Relaxed point defects in Er2Se3O9 (P-1)

Each is one defect in a periodic cell, named by the atoms that it adds and removes. Nearby atoms may have rearranged, and its site needn't be the most stable one. Unless it was free, the lattice is the bulk crystal's, which may come from another functional.

O in place of one Er atom (Er11O55Se18, charge -4, atomic moments summing to 0.8 μB), loosely relaxed in r2SCAN:
84
Lattice="-0.213 -5.5647 8.1822 -0.6731 9.0971 8.1659 -10.2007 -7.3125 -0.0011" pbc="T T T"
O -8.251 -5.001 1.224
O -5.77 -4.777 1.417
Se -0.714 -1.349 1.522
O -0.323 0.108 2.324
O -7.118 -2.433 3.008
O -3.487 0.617 2.965
Se -3.958 -0.985 3.202
Er -6.995 -4.643 3.394
O -9.233 -4.861 3.583
O -1.47 2.928 3.619
O -4.707 -4.374 3.684
O -2.518 -1.617 3.869
O -8.416 -8.081 4.539
O -5.018 -0.939 4.516
Er -0.509 -1.219 4.689
Se -10.461 -4.771 4.789
Se -3.39 -4.452 4.808
Er -7.14 -1.03 4.904
O -0.173 -3.429 5.128
O -0.617 0.955 5.173
O -7.086 -3.273 5.336
O -3.605 -5.981 5.441
O -3.841 1.805 5.522
O -6.883 -5.703 5.697
Er -0.569 6.708 6.444
Se -6.398 -4.271 6.548
Se -3.415 3.067 6.529
O -1.661 -1.631 6.628
O -9.54 -8.573 6.664
Er -7.335 -7.724 6.665
O -4.908 -7.954 6.828
O -3.036 -1.597 6.78
O -8.599 -0.837 6.82
O -6.139 -0.975 6.991
O -0.67 4.649 7.148
O -7.093 -9.831 7.244
Se -10.393 -7.516 7.749
O -0.769 -4.192 7.692
O -9.006 -6.478 7.752
O -7.455 -4.119 7.831
O -4.549 3.088 7.818
Se -3.709 -7.449 7.929
Se -7.377 -0.273 7.905
Se -4.059 -2.337 8.344
O -10.45 0.336 8.446
Se -0.638 3.529 8.397
Se -7.558 3.685 8.44
O -6.651 -7.147 8.775
O -4.12 6.001 9.071
O -10.255 -8.456 9.179
O -7.5 -1.244 9.274
O -2.71 -2.741 9.408
O -2.6 0.746 9.375
O -1.95 4.072 9.383
O -9.642 -3.158 9.452
O -5.216 -3.09 9.626
Er -0.57 -3.197 9.719
Se -4.187 0.537 9.765
Se -7.858 -6.91 9.935
Er -7.338 -3.323 9.908
Er -4.227 3.995 9.85
O -7.36 -5.475 10.781
O -4.449 1.939 10.826
O -0.729 6.667 10.874
O -10.723 -5.102 10.983
O -7.53 2.3 10.986
O -4.185 -0.553 11.125
Er -0.698 4.383 11.404
Er -3.996 -2.846 11.524
Se -0.838 0.65 11.504
Se -7.825 0.761 11.582
O -2.908 4.347 11.724
O -6.217 -2.898 11.898
O -8.685 -2.755 11.865
O -9.773 -6.82 12.696
O -2.064 0.903 12.706
O -6.617 0.615 12.796
Er -4.344 0.878 13.002
Se -7.443 -2.831 13.078
O -7.584 -4.402 13.617
O -4.137 -1.261 13.615
O -10.899 -4.04 13.835
Se -10.503 -2.576 14.637
O -3.05 1.19 15.094

O in place of one Se atom (Er12O55Se17, charge -2), loosely relaxed in r2SCAN:
84
Lattice="-0.213 -5.5647 8.1822 -0.6731 9.0971 8.1659 -10.2007 -7.3125 -0.0011" pbc="T T T"
O -3.356 -2.993 1.008
O -8.237 -5.027 1.226
O -5.744 -4.76 1.337
Se -0.579 -1.313 1.621
O -10.112 -7.293 2.478
O -2.533 0.912 2.578
O -7.227 -2.401 2.813
O -2.702 -0.459 3.036
Er -6.993 -4.592 3.302
O -9.19 -4.76 3.561
O -4.736 -4.507 3.644
O -1.404 3.144 3.8
O -2.306 -0.572 4.413
O -8.192 -8.207 4.595
O -5.05 -1.096 4.666
Se -3.467 -4.49 4.809
Er -7.018 -0.986 4.797
Se -10.273 -4.465 4.874
Er -0.201 -0.938 4.853
O -7.149 -3.283 5.293
O -10.329 -10.557 5.366
O -3.604 -6.036 5.432
O -0.338 1.297 5.432
O -3.819 1.716 5.601
O -7.001 -5.747 5.693
Er -3.83 -0.546 6.167
Er -6.984 -7.878 6.542
Se -6.571 -4.312 6.54
Er -10.649 -0.575 6.501
Se -3.351 3.068 6.55
O -1.525 -0.953 6.752
O -8.434 -0.853 6.798
O -9.24 -7.937 6.941
O -5.974 -0.421 7.043
O -4.019 -2.525 7.187
O -0.641 4.688 7.2
O -7.708 -4.159 7.782
O -0.881 -4.226 7.819
O -4.516 3.216 7.762
Se -0.446 -0.28 7.906
Se -7.38 -0.119 7.937
Se -3.593 -7.431 7.96
Se -7.564 3.627 8.435
Se -3.743 -3.554 8.467
Se -0.584 3.608 8.483
O -6.723 -7.018 8.584
O -10.289 0.193 8.581
O -3.317 0.4 8.569
O -10.493 -8.715 9.13
O -7.264 -1.266 9.171
O -1.929 4.093 9.435
O -5.125 -3.34 9.495
O -2.716 -2.618 9.489
O -9.636 -3.016 9.554
Se -4.506 0.488 9.737
Se -7.9 -6.851 9.782
Er -7.38 -3.297 9.85
Er -4.19 4.061 9.85
Er -0.641 -3.419 9.972
O -7.451 -5.45 10.668
O -4.16 1.912 10.677
O -10.714 -5.011 11.044
O -7.446 2.303 10.993
O -4.056 -0.562 11.053
O -0.876 6.678 11.066
Er -3.872 -2.796 11.526
Se -7.675 0.743 11.528
Se -0.795 0.725 11.543
Er -10.877 -2.835 11.556
O -6.116 -2.954 11.77
O -8.594 -2.586 11.835
O -2.912 4.416 11.775
O -9.738 -6.819 12.686
O -6.41 0.591 12.698
O -1.989 0.941 12.773
Se -7.319 -2.779 12.999
Er -4.181 0.856 13.014
O -7.599 -4.334 13.512
O -4.036 -1.367 13.521
O -10.894 -3.942 13.894
Se -10.539 -2.525 14.81
O -5.421 1.025 15.014
O -2.93 1.185 15.148
O -7.815 -0.843 15.342

O in place of one Se atom (Er12O55Se17, charge -4), loosely relaxed in r2SCAN:
84
Lattice="-0.213 -5.5647 8.1822 -0.6731 9.0971 8.1659 -10.2007 -7.3125 -0.0011" pbc="T T T"
O -8.175 -4.623 1.25
Se -0.699 -1.258 1.647
O -5.271 -5.016 1.954
O -0.208 0.143 2.5
O -3.456 0.362 2.665
O -7.065 -6.858 2.766
O -6.963 -2.305 2.958
Er -6.77 -4.606 3.237
Se -3.831 -1.129 3.333
O -9.108 -4.774 3.584
O -1.362 2.96 3.655
O -4.599 -3.855 4.409
O -2.542 -1.262 4.492
O -4.99 -0.707 4.536
O -8.264 -8.203 4.695
Se -10.275 -4.562 4.801
Er -7.209 -0.801 4.775
Er -0.254 -0.985 4.864
Se -3.233 -4.609 5.006
O -0.399 1.195 5.348
O -10.274 -10.54 5.374
O -7.175 -2.976 5.424
O -7.01 -5.529 5.563
O -3.564 1.583 5.582
Se -3.112 3.015 6.426
Se -6.62 -4.183 6.526
Er -10.689 -0.487 6.49
Er -3.758 -0.542 6.45
Er -7.088 -8.537 6.74
O -1.557 -0.752 6.781
O -8.467 -0.66 6.827
O -9.317 -8.022 6.918
O -5.951 -0.489 6.916
O -3.724 -2.573 7.134
O -10.662 -2.515 7.204
O -4.206 3.112 7.691
Se -3.696 -7.573 7.844
O -7.765 -4.134 7.797
O -0.759 -4.141 7.803
Se -7.288 -0.073 7.927
Se -0.401 -0.117 7.881
Se -3.696 -3.721 8.352
Se -10.57 -3.585 8.496
O -3.402 0.241 8.533
O -6.526 -6.918 8.562
O -10.442 0.344 8.575
O -7.652 -9.08 8.831
O -7.182 -1.244 9.116
O -3.941 6.078 9.135
O -0.49 -1.164 9.175
O -5.07 -3.301 9.261
O -1.718 4.218 9.419
O -2.606 -3.078 9.514
O -9.487 -2.887 9.625
Se -7.741 -7.022 9.737
Er -10.527 -10.541 9.845
Se -4.543 0.431 9.76
Er -4.012 3.932 9.784
Er -7.283 -3.356 9.938
O -7.513 -5.485 10.668
O -3.942 1.756 10.662
O -10.757 -4.946 11.036
O -4.107 -0.709 10.969
O -0.829 6.767 11.058
Er -3.95 -2.982 11.437
Se -7.836 0.71 11.54
Se -0.754 0.785 11.532
O -5.988 -3.219 11.625
Er -10.773 -2.761 11.577
O -2.891 4.418 11.74
O -8.472 -2.46 11.914
O -6.449 0.561 12.573
O -9.699 -6.675 12.705
O -1.971 0.88 12.747
Er -4.236 0.738 12.933
Se -7.218 -2.555 13.174
O -4.422 2.876 13.298
O -3.94 -1.497 13.402
O -7.633 -4.129 13.684
O -10.921 -3.915 13.841
O -8.052 -1.464 14.376
Se -10.417 -2.533 14.793
O -5.449 0.678 14.967
O -2.977 1.158 15.045

O in place of one Se atom (Er12O55Se17, charge -1, atomic moments summing to 0.9 μB), loosely relaxed in r2SCAN:
84
Lattice="-0.213 -5.5647 8.1822 -0.6731 9.0971 8.1659 -10.2007 -7.3125 -0.0011" pbc="T T T"
O -3.363 -3 0.999
O -8.192 -4.953 1.199
O -5.705 -4.744 1.344
Se -0.645 -1.283 1.605
O -0.151 0.115 2.482
O -7.169 -2.373 2.826
O -3.152 0.519 2.798
Er -6.935 -4.567 3.327
O -3.264 -0.732 3.322
O -9.14 -4.725 3.572
O -4.694 -4.483 3.653
O -1.401 2.977 3.69
O -2.433 -0.866 4.489
O -8.208 -8.17 4.576
O -5.049 -0.964 4.7
Se -10.304 -4.508 4.824
Se -3.418 -4.502 4.814
Er -7.076 -0.954 4.805
Er -0.209 -0.943 4.815
O -10.282 -10.521 5.314
O -7.095 -3.233 5.303
O -3.568 -6.057 5.409
O -0.335 1.25 5.383
O -3.737 1.689 5.636
O -6.959 -5.701 5.683
Er -3.802 -0.539 6.327
Er -6.966 -7.842 6.519
Er -10.658 -0.53 6.489
Se -6.549 -4.273 6.555
Se -3.31 3.072 6.566
O -1.501 -0.868 6.747
O -8.446 -0.815 6.81
O -9.217 -7.929 6.936
O -5.974 -0.514 7.053
O -3.872 -2.547 7.24
O -0.6 4.732 7.183
O -7.709 -4.139 7.775
O -0.779 -4.145 7.775
O -4.493 3.205 7.759
Se -3.594 -7.448 7.942
Se -0.405 -0.167 7.862
Se -7.366 -0.121 7.947
Se -7.511 3.667 8.421
Se -3.785 -3.674 8.46
Se -0.56 3.645 8.456
O -6.682 -6.989 8.575
O -10.348 0.324 8.567
O -3.351 0.361 8.562
O -10.546 -8.567 9.133
O -7.3 -1.246 9.197
O -1.91 4.128 9.406
O -5.129 -3.286 9.471
O -9.62 -2.99 9.542
O -2.66 -2.999 9.575
Se -7.858 -6.843 9.776
Se -4.523 0.458 9.756
Er -4.156 4.055 9.849
Er -7.384 -3.289 9.856
Er -0.442 -3.285 9.86
O -7.432 -5.438 10.671
O -4.148 1.882 10.677
O -10.726 -4.994 11.01
O -4.032 -0.607 11.036
O -7.474 2.332 10.972
O -0.84 6.736 11.031
Er -10.858 -2.813 11.522
Se -0.769 0.747 11.53
Se -7.687 0.769 11.509
Er -3.885 -2.842 11.56
O -6.108 -2.97 11.782
O -8.584 -2.603 11.836
O -2.88 4.42 11.763
O -9.704 -6.751 12.68
O -6.415 0.622 12.672
O -1.967 0.933 12.761
Se -7.312 -2.77 13.004
Er -4.167 0.838 13.003
O -4 -1.399 13.501
O -7.585 -4.316 13.555
O -10.888 -3.911 13.849
Se -10.474 -2.499 14.741
O -5.412 1.01 14.989
O -2.925 1.164 15.139
O -7.757 -0.807 15.333

O in place of one Se atom (Er12O55Se17, charge -3, atomic moments summing to 0.9 μB), loosely relaxed in r2SCAN:
84
Lattice="-0.213 -5.5647 8.1822 -0.6731 9.0971 8.1659 -10.2007 -7.3125 -0.0011" pbc="T T T"
O -8.164 -4.613 1.206
Se -0.691 -1.24 1.624
O -5.295 -4.972 1.936
O -0.199 0.151 2.499
O -3.49 0.415 2.718
O -7.055 -6.857 2.797
O -6.966 -2.322 2.935
Er -6.766 -4.622 3.252
Se -3.839 -1.102 3.342
O -9.104 -4.746 3.577
O -1.364 2.975 3.65
O -4.647 -3.863 4.432
O -2.551 -1.25 4.494
O -5.005 -0.72 4.552
O -8.252 -8.261 4.694
Se -10.273 -4.542 4.796
Er -0.255 -0.962 4.835
Er -7.209 -0.905 4.794
Se -3.263 -4.6 5.01
O -10.306 -10.522 5.337
O -0.391 1.217 5.341
O -7.193 -3.075 5.417
O -7.022 -5.634 5.642
O -3.563 1.587 5.584
Se -6.62 -4.254 6.546
Er -10.686 -0.485 6.486
Er -3.751 -0.548 6.461
Se -3.132 3.009 6.459
Er -7.042 -8.433 6.732
O -1.547 -0.753 6.771
O -8.463 -0.679 6.81
O -9.302 -7.997 6.887
O -5.958 -0.524 6.913
O -3.781 -2.569 7.194
O -10.665 -2.521 7.192
O -4.259 3.099 7.69
O -7.765 -4.162 7.821
O -0.762 -4.141 7.786
Se -3.667 -7.561 7.857
Se -7.291 -0.094 7.921
Se -0.388 -0.114 7.865
Se -3.734 -3.708 8.418
Se -10.592 -3.597 8.478
O -3.39 0.252 8.54
O -6.492 -6.902 8.55
O -10.422 0.355 8.565
O -7.671 -9.102 8.739
O -7.205 -1.273 9.104
O -3.921 6.081 9.137
O -0.46 -1.165 9.157
O -5.085 -3.263 9.377
O -1.74 4.207 9.401
O -2.606 -3.066 9.54
O -9.507 -2.91 9.614
Se -7.708 -6.996 9.727
Er -10.507 -10.536 9.829
Se -4.538 0.42 9.763
Er -4.044 3.934 9.774
Er -7.323 -3.352 9.898
O -7.461 -5.476 10.667
O -3.973 1.763 10.659
O -10.754 -4.949 11.028
O -4.078 -0.701 10.985
O -0.85 6.769 11.031
Er -3.869 -2.93 11.482
Er -10.851 -2.763 11.541
Se -7.805 0.7 11.547
Se -0.751 0.781 11.52
O -6.035 -3.057 11.724
O -2.925 4.42 11.734
O -8.514 -2.505 11.897
O -6.434 0.558 12.601
O -9.692 -6.683 12.69
O -1.96 0.88 12.741
Er -4.22 0.75 12.94
Se -7.26 -2.626 13.095
O -4.425 2.88 13.313
O -3.924 -1.492 13.423
O -7.593 -4.162 13.674
O -10.898 -3.899 13.845
O -7.851 -1.508 14.344
Se -10.441 -2.493 14.762
O -5.431 0.709 14.976
O -2.957 1.164 15.048

Er in place of one O atom (Er13O53Se18, charge +1), relaxed in r2SCAN:
84
Lattice="-0.213 -5.5647 8.1822 -0.6731 9.0971 8.1659 -10.2007 -7.3125 -0.0011" pbc="T T T"
O -3.528 -3.033 0.976
O -8.117 -5.083 1.481
Se -0.596 -1.401 1.58
O -0.245 0.033 2.461
O -3.446 0.546 2.762
O -6.84 -2.637 2.943
O -4.653 -4.549 3.312
Se -3.807 -0.972 3.336
Er -7.052 -4.686 3.564
O -9.237 -4.713 3.71
O -1.485 2.918 3.679
O -2.538 -1.284 4.442
O -8.226 -8.104 4.464
Se -3.501 -4.557 4.648
Er -7.186 -1.101 4.588
O -4.974 -0.708 4.551
Er -0.272 -1.048 4.767
Se -10.478 -4.603 4.891
O -10.311 -10.564 5.325
O -0.504 1.117 5.334
O -6.626 -3.208 5.355
O -7.112 -5.598 5.723
O -3.716 1.651 5.658
Er -7.138 -7.702 6.411
Er -10.535 -0.54 6.409
Er -3.737 -0.553 6.494
Se -3.298 3.072 6.514
Se -6.454 -4.272 6.678
O -8.358 -0.902 6.71
O -9.279 -8.069 6.793
O -1.543 -0.935 6.76
O -5.855 -0.552 7.047
O -3.849 -2.63 7.148
O -4.939 -7.569 7.194
O -0.584 4.791 7.193
O -6.875 -9.455 7.733
O -7.661 -3.798 7.712
O -0.685 -4.221 7.808
Se -0.383 -0.282 7.83
Se -7.304 -0.126 7.833
O -4.454 3.208 7.757
Se -3.419 -7.382 7.927
Se -10.632 -3.615 8.441
O -7.158 -6.677 8.468
Se -3.775 -3.676 8.451
O -10.325 0.28 8.52
O -3.296 0.312 8.566
Se -7.352 3.72 8.689
O -10.468 -8.695 9.068
O -7.277 -1.139 9.179
Er -6.005 -8.252 9.381
O -5.122 -3.196 9.425
O -1.83 4.1 9.387
Se -8.458 -6.014 9.543
O -2.633 -2.977 9.518
O -9.591 -2.865 9.567
Se -4.519 0.442 9.706
Er -3.903 3.893 9.792
Er -0.415 -3.352 9.893
Er -7.375 -3.197 9.884
O -4.07 1.835 10.646
O -7.427 -5.345 10.821
O -10.627 -5.034 10.995
O -4.083 -0.612 11.001
O -7.237 2.247 10.982
O -0.752 6.663 11.02
Er -3.922 -2.841 11.496
Se -7.585 0.711 11.539
Se -0.723 0.688 11.462
Er -10.779 -2.851 11.579
O -6.106 -2.904 11.816
O -2.826 4.381 11.756
O -8.568 -2.585 11.926
O -9.683 -6.874 12.635
O -1.918 0.918 12.708
O -6.416 0.602 12.838
Er -4.126 0.792 12.881
Se -7.291 -2.859 13.072
O -4.339 2.99 13.416
O -7.516 -4.446 13.492
O -4.061 -1.416 13.473
O -10.76 -3.928 13.873
Se -10.399 -2.485 14.758
O -3.054 0.958 15.003

Er in place of one O atom (Er13O53Se18, charge +3), loosely relaxed in r2SCAN:
84
Lattice="-0.213 -5.5647 8.1822 -0.6731 9.0971 8.1659 -10.2007 -7.3125 -0.0011" pbc="T T T"
O -3.513 -2.895 1.148
O -8.138 -4.884 1.206
O -5.673 -4.754 1.389
Se -0.566 -1.22 1.558
O -3.745 -0.264 2.408
O -0.175 0.181 2.48
O -6.972 -2.283 2.897
Er -6.949 -4.612 3.327
Se -3.624 -1.556 3.529
O -9.151 -4.538 3.587
O -1.447 2.898 3.65
O -4.709 -4.584 3.769
O -8.155 -8.233 4.506
O -2.386 -0.959 4.516
O -4.891 -1.071 4.588
Er -10.351 -8.214 4.768
Se -10.367 -4.465 4.816
Se -3.393 -4.708 4.886
Er -7.112 -0.979 4.916
O -10.325 -10.446 5.275
O -10.46 -6.036 5.355
O -7.083 -3.193 5.463
O -6.981 -5.686 5.58
O -3.665 1.654 5.559
Er -7.016 -7.832 6.416
Se -3.378 3.128 6.436
Se -6.383 -4.363 6.476
Er -10.392 -0.352 6.456
Er -3.596 -0.415 6.468
O -1.416 -0.785 6.774
O -9.15 -7.921 6.881
O -8.293 -0.833 6.892
O -5.829 -0.415 6.903
O -0.856 5.071 7.221
O -3.881 -2.44 7.282
O -5.332 -7.04 7.747
O -4.505 3.148 7.69
Se -10.492 -7.412 7.849
O -0.8 -4.038 7.752
Se -3.593 -7.527 7.941
Se -7.154 -0.045 7.913
O -7.287 -4.498 7.957
Se -3.566 -3.698 8.302
Se -7.465 3.715 8.417
Se -0.711 3.848 8.356
O -3.177 0.41 8.522
O -10.228 0.47 8.55
O -10.45 -8.502 9.12
O -6.974 -1.191 9.133
O -5.036 -3.7 9.337
Er -5.789 -5.785 9.439
O -9.694 -2.875 9.425
O -1.977 4.234 9.428
O -2.622 -3.066 9.565
Se -4.442 0.494 9.614
Er -7.581 -3.087 9.79
Er -4.17 4.033 9.834
Er -0.371 -3.227 9.852
Se -8.245 -6.914 10.009
O -4.066 1.851 10.613
O -7.549 -5.354 10.665
O -4.067 -0.674 10.847
O -7.449 2.302 10.931
O -10.735 -4.938 11.049
O -0.796 6.787 10.984
Er -3.895 -2.853 11.462
Se -7.563 0.751 11.514
Er -0.689 4.556 11.529
O -6.139 -3.114 11.604
Se -0.669 0.804 11.59
O -8.59 -2.562 11.797
O -2.904 4.363 11.787
O -9.559 -6.613 12.743
Er -4.073 0.709 12.739
O -6.345 0.721 12.772
Se -7.272 -2.805 12.906
O -1.853 0.934 12.882
O -4.189 -1.516 13.274
O -7.581 -4.328 13.501
O -4.158 2.797 13.56
O -10.846 -3.803 13.862
Se -10.476 -2.358 14.732
O -4.095 0.423 14.923
O -7.587 -0.704 15.38

Er in place of one O atom (Er13O53Se18, charge +5), loosely relaxed in r2SCAN:
84
Lattice="-0.213 -5.5647 8.1822 -0.6731 9.0971 8.1659 -10.2007 -7.3125 -0.0011" pbc="T T T"
Er -5.452 -3.109 1.117
O -8.238 -5.224 1.267
Se -0.582 -1.292 1.583
O -0.271 0.137 2.489
O -7.021 -2.566 2.665
O -3.514 0.554 2.763
O -4.81 -4.427 2.894
Se -3.784 -0.969 3.361
O -9.266 -4.628 3.622
Er -7.148 -4.74 3.658
O -1.532 2.91 3.729
O -8.2 -8.028 4.453
Se -3.7 -4.453 4.459
O -2.496 -1.182 4.474
O -4.967 -0.791 4.592
Er -0.246 -0.915 4.748
Se -10.465 -4.512 4.889
Er -7.141 -0.867 4.987
O -3.953 -5.974 5.06
O -10.252 -10.478 5.308
O -6.899 -3.183 5.35
O -0.374 1.222 5.402
O -7.046 -5.629 5.737
O -3.738 1.665 5.693
Er -7.051 -7.727 6.368
Er -10.536 -0.524 6.478
Er -3.66 -0.546 6.518
Se -3.351 3.101 6.531
Se -6.539 -4.226 6.687
O -9.156 -8.075 6.833
O -1.444 -0.913 6.793
O -8.372 -0.822 6.897
O -5.903 -0.548 7.003
O -3.863 -2.648 7.095
O -4.875 -7.852 7.209
O -0.51 4.779 7.174
O -6.781 -9.831 7.718
Se -10.479 -7.572 7.847
O -7.767 -4.057 7.797
O -0.861 -4.101 7.794
O -4.501 3.224 7.801
Se -3.365 -7.372 7.925
Se -7.245 -0.108 7.989
Se -8.063 3.403 8.1
Se -3.808 -3.67 8.423
Se -10.537 -3.635 8.407
O -10.295 0.457 8.527
O -6.917 -6.969 8.613
O -3.26 0.27 8.603
O -10.305 -8.669 9.104
O -3.947 6.04 9.125
O -7.168 -1.18 9.261
O -5.182 -3.237 9.36
O -1.702 4.138 9.378
O -9.491 -2.906 9.539
O -2.73 -2.896 9.521
Se -4.488 0.406 9.731
Er -3.707 3.741 9.768
Se -8.021 -6.827 9.946
Er -7.33 -3.223 9.904
Er -0.63 -3.264 9.954
O -4.004 1.787 10.69
O -7.387 -5.53 10.807
O -10.689 -4.956 11.023
O -10.916 -0.554 11.002
O -4.113 -0.646 11.036
O -7.275 2.388 10.983
Er -3.963 -2.85 11.536
Er -10.754 -2.762 11.477
Se -7.594 0.815 11.488
Se -0.687 0.777 11.524
O -2.912 4.495 11.765
O -6.132 -3.044 11.851
O -8.566 -2.562 11.884
O -9.581 -6.711 12.665
O -6.415 0.644 12.768
O -1.88 0.917 12.756
Er -4.115 0.795 12.869
Se -7.313 -2.744 13.053
O -4.138 -1.393 13.502
O -7.636 -4.256 13.686
O -10.798 -3.864 13.899
Se -10.614 -2.427 14.749
O -2.965 1.13 14.955

Er in place of one O atom (Er13O53Se18, charge -1), loosely relaxed in r2SCAN:
84
Lattice="-0.213 -5.5647 8.1822 -0.6731 9.0971 8.1659 -10.2007 -7.3125 -0.0011" pbc="T T T"
O -3.665 -3.036 1.016
O -8.107 -5.141 1.488
Se -0.66 -1.445 1.552
O -0.326 0.01 2.439
O -3.449 0.617 2.837
O -6.921 -2.655 2.996
O -4.67 -4.542 3.315
Se -3.808 -0.923 3.352
Er -7.025 -4.721 3.564
O -9.22 -4.785 3.702
O -1.46 2.92 3.678
O -8.242 -8.11 4.433
O -2.546 -1.234 4.478
Se -3.493 -4.456 4.624
Er -7.229 -1.123 4.624
O -5.001 -0.71 4.557
Er -0.281 -1.058 4.748
Se -10.452 -4.621 4.886
O -10.29 -10.564 5.316
O -3.641 -5.95 5.324
O -0.503 1.105 5.344
O -6.577 -3.243 5.368
O -7.115 -5.624 5.708
O -3.672 1.636 5.701
Er -7.117 -7.748 6.389
Er -0.572 6.71 6.412
Er -3.753 -0.535 6.523
Se -3.304 3.088 6.536
Se -6.405 -4.331 6.671
O -8.382 -0.927 6.7
O -9.284 -8.108 6.767
O -1.546 -0.958 6.774
O -4.884 -7.661 6.948
O -5.882 -0.571 7.012
O -10.573 -2.67 7.14
O -3.844 -2.642 7.147
O -7.577 -3.826 7.727
O -6.893 -9.469 7.76
O -0.651 -4.221 7.796
Se -0.365 -0.32 7.827
Se -7.338 -0.158 7.811
O -4.483 3.205 7.751
Se -3.902 -7.055 8.273
O -7.215 -6.675 8.381
Se -10.594 -3.662 8.462
Se -3.759 -3.661 8.472
O -10.361 0.261 8.526
O -3.329 0.286 8.568
Se -7.328 3.7 8.696
O -10.425 -8.74 9.059
O -7.277 -1.168 9.164
Er -6.082 -8.205 9.429
O -5.095 -3.149 9.441
O -1.794 4.16 9.366
Se -8.464 -5.997 9.507
O -2.602 -2.954 9.515
O -9.555 -2.879 9.581
Er -3.897 3.998 9.75
Se -4.505 0.497 9.775
Er -0.397 -3.397 9.889
Er -7.357 -3.21 9.885
O -4.024 1.942 10.544
O -7.396 -5.382 10.789
O -10.486 -5.007 10.937
O -4.03 -0.55 11.046
O -7.203 2.221 11
O -0.771 6.656 11.018
Se -0.721 0.729 11.392
Er -3.907 -2.752 11.503
Se -7.572 0.678 11.536
Er -10.781 -2.854 11.558
O -2.823 4.45 11.721
O -6.096 -2.921 11.816
O -8.553 -2.559 11.933
O -1.93 1.071 12.538
O -9.727 -6.924 12.59
O -6.449 0.525 12.845
Se -7.28 -2.862 13.073
Er -4.047 0.853 13.283
O -7.531 -4.45 13.472
O -4.104 -1.463 13.468
O -10.776 -3.934 13.838
Se -10.382 -2.518 14.729
O -2.795 0.796 14.896

Er in place of one O atom (Er13O53Se18, charge -3), loosely relaxed in r2SCAN:
84
Lattice="-0.213 -5.5647 8.1822 -0.6731 9.0971 8.1659 -10.2007 -7.3125 -0.0011" pbc="T T T"
Se -6.641 -5.099 0.515
O -3.899 -3.003 1.127
O -8.116 -4.985 1.469
Se -0.783 -1.304 1.619
O -0.256 0.139 2.4
O -3.429 0.557 2.791
O -6.511 -2.57 3.174
Se -3.83 -0.942 3.404
O -4.648 -4.786 3.527
Er -6.977 -4.594 3.543
O -9.232 -4.54 3.626
O -1.488 2.943 3.632
O -8.235 -8.188 4.402
O -2.533 -1.247 4.476
O -4.979 -0.606 4.618
Se -3.448 -4.613 4.765
Se -10.45 -4.528 4.83
Er -7.197 -1.261 4.81
Er -0.229 -1.017 4.776
O -0.368 1.169 5.24
O -10.192 -10.541 5.353
O -7.139 -5.715 5.469
O -6.985 -3.323 5.487
O -3.521 1.689 5.749
Er -6.956 -7.761 6.305
Er -3.701 -0.393 6.511
Se -3.196 3.324 6.463
Er -0.672 6.488 6.46
O -2.613 5.535 6.569
Se -6.6 -4.588 6.749
O -1.498 -0.881 6.702
O -9.223 -8.024 6.752
O -8.472 -0.914 6.849
O -5.94 -0.6 6.973
O -3.835 -2.514 7.144
O -10.453 -2.829 7.223
Se -10.52 -7.436 7.732
O -6.598 -6.248 7.754
O -0.652 -4.101 7.815
O -7.81 -4.033 7.803
O -4.315 3.329 7.754
Se -7.34 -0.209 7.895
O -6.839 -9.001 8.117
Se -3.733 -7.326 8.053
Se -3.762 -3.634 8.373
O -10.63 0.239 8.484
Se -10.635 -3.742 8.588
O -3.32 0.326 8.571
O -10.494 -8.487 9.055
O -7.208 -1.279 9.193
O -5.112 -3.249 9.38
O -1.824 4.244 9.41
Er -6.158 -7.381 9.507
O -2.629 -2.964 9.485
O -9.565 -2.944 9.667
Se -8.749 -6.621 9.814
Er -7.388 -3.38 9.845
Er -0.392 -3.207 9.846
Se -4.512 0.508 9.752
Er -3.961 4.054 9.802
O -7.374 -5.549 10.52
O -4.04 1.929 10.565
O -7.32 2.247 10.892
O -4.052 -0.591 10.988
O -0.837 6.756 11.024
O -10.693 -4.844 11.173
Se -7.634 0.697 11.411
Er -3.928 -2.845 11.475
Se -0.659 0.818 11.462
Er -10.799 -2.774 11.614
O -6.103 -3.161 11.767
O -2.839 4.543 11.767
O -8.526 -2.57 11.949
O -6.426 0.496 12.642
O -1.94 1.037 12.65
O -9.748 -6.85 12.767
Se -7.249 -2.955 13.046
Er -4.041 0.654 13.108
O -4.315 -1.58 13.329
O -7.625 -4.507 13.483
O -4.015 2.958 13.58
O -10.901 -3.942 13.918
Se -10.383 -2.563 14.765
O -5.349 1.107 14.899
